Relaxed structures: P63/mmc Ti(10-10) on Pnma SrCaGe(001)

6 cells of Ti(10-10) on 2 of SrCaGe(001), with [1-21-1] along [1-10]; the film is strained by +2.8% and −5.0% in the plane and +1.7% along its normal. The learned potential PET-MAD placed the film on the substrate, for up to three pairs of terminations. DFT then relaxed up to 6 Å on each side of the interface, with the rest of the substrate held and the rest of the film rigid, and the same atoms of each slab alone.

The interface (Ca20Ge20Sr20Ti60), relaxed in r2SCAN+rVV10:
120
Lattice="4.9227 8.089 0 -4.9227 8.089 0 0 0 48" pbc="T T F"
Sr -1.229 3.718 6.862
Sr -1.229 11.807 6.862
Ca -3.697 7.097 7.679
Ca 1.225 7.097 7.679
Ge -3.693 10.056 7.696
Ge 1.229 10.056 7.696
Ca -1.231 9.221 9.163
Ca 3.692 9.221 9.163
Ge -1.236 6.144 9.298
Ge 3.687 6.144 9.298
Sr 1.23 3.943 10.095
Sr 1.23 12.032 10.095
Sr -3.691 7.968 11.367
Sr 1.232 7.968 11.367
Ge -1.231 2.159 12.053
Ge -1.231 10.248 12.053
Ca -1.231 5.239 12.343
Ca -1.231 13.328 12.343
Ca 1.231 2.85 13.696
Ca 1.231 10.939 13.696
Ge 1.231 5.931 13.987
Ge 1.231 14.02 13.987
Sr -1.231 8.263 14.651
Sr 3.692 8.263 14.651
Sr -1.231 4.219 15.946
Sr -1.231 12.308 15.946
Ge -3.692 9.975 16.611
Ge 1.231 9.975 16.611
Ca -3.692 6.894 16.901
Ca 1.231 6.894 16.901
Ca -1.231 9.284 18.254
Ca 3.692 9.284 18.254
Ge -1.231 6.203 18.544
Ge 3.692 6.203 18.544
Sr 1.231 3.87 19.209
Sr 1.231 11.959 19.209
Sr -3.692 7.915 20.504
Sr 1.231 7.915 20.504
Ge -1.231 2.159 21.168
Ge -1.231 10.248 21.168
Ca -1.231 5.239 21.459
Ca -1.231 13.328 21.459
Ca 1.231 2.85 22.812
Ca 1.231 10.939 22.812
Ge 1.231 5.931 23.102
Ge 1.231 14.02 23.102
Sr -1.046 8.278 23.893
Sr 3.512 8.253 23.861
Sr -1.237 4.247 24.919
Sr -1.263 12.348 25.029
Ge -3.674 10.01 25.621
Ge 1.248 9.966 25.593
Ca -3.678 6.959 25.935
Ca 1.24 7.596 27.235
Ca 4.214 9.212 27.644
Sr 1.029 4.407 27.762
Ca -1.724 9.49 27.835
Ge -1.573 6.218 27.878
Ge -0.961 14.22 27.899
Sr 1.365 11.762 28.013
Ti -3.755 6.377 29.763
Ti -1.312 12.697 30.05
Ti -0.966 7.366 30.103
Ti 1.14 9.107 30.242
Ti 3.432 7.417 30.448
Ti 1.321 3.147 30.477
Ti 3.555 10.302 30.464
Ti -1.258 4.81 30.617
Ti -1.246 10 31.1
Ti 1.282 5.92 31.199
Ti -3.914 8.696 31.247
Ti 1.249 11.614 31.312
Ti -0.068 13.812 32.296
Ti -2.425 6.699 32.434
Ti 2.629 9.22 32.638
Ti -0.038 2.865 32.714
Ti 0.099 8.092 32.663
Ti -2.286 12.111 32.7
Ti 0.024 5.443 33.606
Ti -2.445 9.442 33.581
Ti 0.091 10.775 33.638
Ti 2.483 6.681 33.683
Ti -4.818 8.128 33.728
Ti 2.463 12.103 33.651
Ti -1.178 2.041 35.232
Ti 1.283 3.389 35.232
Ti -3.639 6.086 35.232
Ti -1.178 7.434 35.232
Ti 1.283 8.782 35.232
Ti -1.178 12.826 35.232
Ti -1.177 4.736 36.206
Ti 1.284 6.084 36.206
Ti 3.746 7.432 36.206
Ti -3.638 8.78 36.206
Ti -1.177 10.129 36.206
Ti 1.284 11.477 36.206
Ti 0.05 2.719 37.795
Ti -2.411 6.764 37.795
Ti 0.05 8.112 37.795
Ti 2.511 9.46 37.795
Ti -2.411 12.156 37.795
Ti 0.05 13.505 37.795
Ti -2.41 4.064 38.783
Ti 0.051 5.412 38.783
Ti 2.512 6.761 38.783
Ti -4.872 8.109 38.783
Ti -2.41 9.457 38.783
Ti 0.051 10.805 38.783
Ti -1.185 2.034 40.271
Ti 1.276 3.382 40.271
Ti -3.647 6.078 40.271
Ti -1.185 7.427 40.271
Ti 1.276 8.775 40.271
Ti -1.185 12.819 40.271
Ti -1.185 4.732 41.207
Ti 1.277 6.08 41.207
Ti 3.738 7.428 41.207
Ti -3.646 8.777 41.207
Ti -1.185 10.125 41.207
Ti 1.277 11.473 41.207

The strained slab of P63/mmc Ti(10-10) alone (Ti60), relaxed in r2SCAN+rVV10:
60
Lattice="4.9227 8.089 0 -4.9227 8.089 0 0 0 24" pbc="T T F"
Ti 1.073 3.556 6.443
Ti -1.093 7.359 6.448
Ti 1.075 8.947 6.448
Ti 1.078 14.338 6.447
Ti -1.097 1.969 6.452
Ti -1.098 12.755 6.451
Ti -1.264 4.758 7.463
Ti 1.243 6.159 7.462
Ti 3.662 7.453 7.462
Ti -3.681 8.858 7.462
Ti -1.264 10.147 7.462
Ti 1.24 11.552 7.462
Ti 2.45 4.109 8.802
Ti -2.474 6.809 8.803
Ti 2.45 9.503 8.805
Ti -0.01 2.765 8.877
Ti -0.01 8.155 8.878
Ti -0.011 13.549 8.876
Ti -0.011 0.068 9.918
Ti -0.011 5.46 9.918
Ti -0.011 10.852 9.917
Ti -2.472 4.111 9.977
Ti 2.45 6.807 9.977
Ti -2.472 9.503 9.978
Ti -1.241 2.088 11.52
Ti 1.221 3.436 11.52
Ti -3.702 6.132 11.52
Ti -1.241 7.481 11.52
Ti 1.221 8.829 11.52
Ti -1.241 12.873 11.52
Ti -1.24 4.782 12.494
Ti 1.222 6.131 12.494
Ti 3.683 7.479 12.494
Ti -3.701 8.827 12.494
Ti -1.24 10.175 12.494
Ti 1.222 11.523 12.494
Ti -0.013 2.766 14.083
Ti 2.449 4.114 14.083
Ti -2.474 6.81 14.083
Ti -0.013 8.159 14.083
Ti 2.449 9.507 14.083
Ti -0.013 13.551 14.083
Ti -0.012 0.066 15.071
Ti -2.473 4.111 15.071
Ti -0.012 5.459 15.071
Ti 2.45 6.807 15.071
Ti -2.473 9.504 15.071
Ti -0.012 10.852 15.071
Ti -1.248 2.08 16.559
Ti 1.213 3.429 16.559
Ti -3.71 6.125 16.559
Ti -1.248 7.473 16.559
Ti 1.213 8.821 16.559
Ti -1.248 12.866 16.559
Ti -1.247 4.779 17.495
Ti 1.214 6.127 17.495
Ti 3.675 7.475 17.495
Ti -3.709 8.823 17.495
Ti -1.247 10.171 17.495
Ti 1.214 11.519 17.495
